Relaxed surfaces of Y2Sn3In (Amm2)

Miller indices refer to the conventional cell with roughly a = 4.3 Å, b = 4.4 Å, c = 16.4 Å. A slab's termination, or an adsorbate's site, needn't be the most stable one. Unless it was free, the lattice is the bulk crystal's, which may come from another functional.

A (001) slab (2 In, 6 Sn and 4 Y atoms), relaxed in r2SCAN with the first 4 atoms held:
12
Lattice="4.3288 0 0 0 4.4467 0 0 0 29.1046" pbc="T T F"
In 0 2.223 13.232
Sn 2.164 0 13.311
Y 2.164 2.223 15.794
Sn 0 0 16.262
Y 2.164 0 7.864
Sn 0 2.223 8.049
Sn 2.164 2.223 10.333
Y 0 0 10.763
Sn 2.164 0 18.406
Y 0 2.223 18.927
In 0 0 21.363
Sn 2.164 2.223 21.405

A (001) slab (2 In, 6 Sn and 4 Y atoms), relaxed in r2SCAN with the first 4 atoms held:
12
Lattice="4.3288 0 0 0 4.4467 0 0 0 29.1244" pbc="T T F"
Sn 2.164 2.223 12.812
Y 0 0 13.33
In 0 2.223 15.794
Sn 2.164 0 15.873
In 0 0 7.77
Sn 2.164 2.223 7.806
Y 2.164 0 10.236
Sn 0 2.223 10.637
Y 2.164 2.223 18.34
Sn 0 0 18.779
Sn 2.164 0 21.037
Y 0 2.223 21.246

A (113) slab (5 In, 15 Sn and 10 Y atoms), relaxed in r2SCAN with the first 6 atoms held:
30
Lattice="6.2058 0 0 1.4263 9.3794 0 0 0 26.362" pbc="T T F"
Sn 4.863 4.139 13.036
Y 0.25 1.112 13.094
In 6.373 7.497 13.169
Sn 3.27 7.566 13.208
Sn 3.353 1.518 13.326
Y 1.76 4.589 13.294
Sn 4.919 7.047 7.276
Y 6.278 4.281 7.774
Sn 3.167 4.745 7.761
In 4.077 0.527 7.88
Y 1.747 7.662 7.934
Sn 1.243 1.377 8.014
Y 3.279 2.682 10.344
Sn 1.712 5.709 10.355
Y 4.793 6.182 10.534
In 3.145 9.023 10.481
Sn 6.382 3.077 10.632
Sn 6.267 9.139 10.671
Sn 1.874 2.614 15.73
Sn 6.494 6.056 15.809
Y 4.937 8.93 15.847
In 3.373 5.979 15.866
Sn 1.828 9.356 15.966
Y 4.977 3.085 16.1
Y 1.899 7.489 18.433
Sn 5.211 0.946 18.503
Sn 2.894 4.507 18.501
Y 2.085 1.492 18.558
In 5.711 5.316 18.618
Sn 4.927 8.122 19.19

A (102) slab (4 In, 12 Sn and 8 Y atoms), relaxed in r2SCAN with the first 10 atoms held:
24
Lattice="4.4467 0 0 2.2234 9.223 0 0 0 29.6789" pbc="T T F"
Sn 4.447 0.585 11.998
Y 2.223 6.547 12.716
Y 2.223 2.778 13.164
In 4.447 8.722 13.873
Sn 4.447 5.073 14.384
Sn 4.447 2.175 15.295
Sn 2.223 7.776 15.821
Y 2.223 4.515 16.539
Y 2.223 0.746 16.986
In 4.447 6.691 17.695
Sn 4.447 6.74 7.668
Sn 4.446 2.73 8.525
Y 2.224 8.613 8.779
Y 2.223 4.948 9.231
In 2.221 1.419 9.999
Sn 4.447 7.12 10.56
Sn 4.446 4.199 11.409
Sn 4.447 3.03 18.202
Sn 4.446 0.173 19.133
Sn 2.222 5.925 19.797
Y 2.222 2.376 20.381
Y 4.446 7.974 20.914
In 4.445 4.505 21.083
Sn 4.446 0.698 22.009

A (115) slab (5 In, 15 Sn and 10 Y atoms), relaxed in r2SCAN with the first 11 atoms held:
30
Lattice="6.2058 0 0 -1.76 11.2453 0 0 0 25.956" pbc="T T F"
Sn 4.863 1.313 11.209
Y 1.76 1.689 11.567
In 0.167 4.542 12.143
Sn 3.27 4.599 12.197
Y 1.677 7.467 12.786
Sn 4.779 7.806 13.109
Sn 0.083 10.419 13.456
Y 3.186 10.795 13.813
In 3.353 2.403 14.389
Sn 0.25 2.46 14.443
Y 4.863 5.328 15.033
Sn 3.63 9.497 7.541
In 0.681 8.712 8.1
Y 3.213 0.626 8.392
Sn 0.114 1.068 8.495
Sn 1.821 3.628 8.952
Y 4.852 3.796 9.382
In 3.018 6.692 9.693
Sn -0.076 6.64 10.023
Y 4.677 9.633 10.556
Sn 1.575 9.99 10.887
Sn 1.764 5.695 15.335
Sn 3.329 8.304 15.792
Y 0.25 8.682 16.072
In 0.309 0.283 16.55
Sn 3.405 0.498 16.651
Y 1.751 3.201 17.213
Sn 4.856 3.331 17.759
Sn 0.346 6.008 18.005
Y 3.461 6.228 18.076
